Relaxed crystal structures

HoSBr (Pmmn), relaxed in optB86b-vdW:
{"group": "Pmmn", "origin": 2, "cell": {"a": 4.014, "b": 5.338, "c": 7.993}, "sites": [["Ho", "2a", 0.25, 0.25, 0.1393], ["S", "2b", 0.25, 0.75, 0.0909], ["Br", "2b", 0.25, 0.75, 0.6176]]}

ZrNF (Pmmn), relaxed in optB86b-vdW:
{"group": "Pmmn", "origin": 2, "cell": {"a": 3.411, "b": 4.066, "c": 5.609}, "sites": [["Zr", "2a", 0.25, 0.25, 0.1715], ["N", "2b", 0.25, 0.75, 0.0597], ["F", "2b", 0.25, 0.75, 0.5719]]}

ZrNF (P21/m), relaxed in optB86b-vdW:
{"group": "P2_1/m", "cell": {"a": 4.076, "b": 3.528, "c": 5.613, "beta": 108.79}, "sites": [["Zr", "2e", 0.3281, 0.25, 0.1769], ["N", "2e", 0.7663, 0.25, 0.045], ["F", "2e", 0.7268, 0.25, 0.5514]]}

ErSeBr (Pmmn), relaxed in optB86b-vdW:
{"group": "Pmmn", "origin": 2, "cell": {"a": 4.039, "b": 5.59, "c": 7.914}, "sites": [["Er", "2a", 0.25, 0.25, 0.1419], ["Se", "2b", 0.25, 0.75, 0.1099], ["Br", "2b", 0.25, 0.75, 0.6163]]}

ScSI (Pmmn), relaxed in optB86b-vdW:
{"group": "Pmmn", "origin": 2, "cell": {"a": 3.885, "b": 5.07, "c": 8.865}, "sites": [["Sc", "2a", 0.25, 0.25, 0.1111], ["S", "2b", 0.25, 0.75, 0.0798], ["I", "2b", 0.25, 0.75, 0.6496]]}

ScOBr (Pmmn), relaxed in optB86b-vdW:
{"group": "Pmmn", "origin": 2, "cell": {"a": 3.547, "b": 3.949, "c": 8.683}, "sites": [["Sc", "2a", 0.25, 0.25, 0.1062], ["O", "2b", 0.25, 0.75, 0.0324], ["Br", "2b", 0.25, 0.75, 0.6658]]}
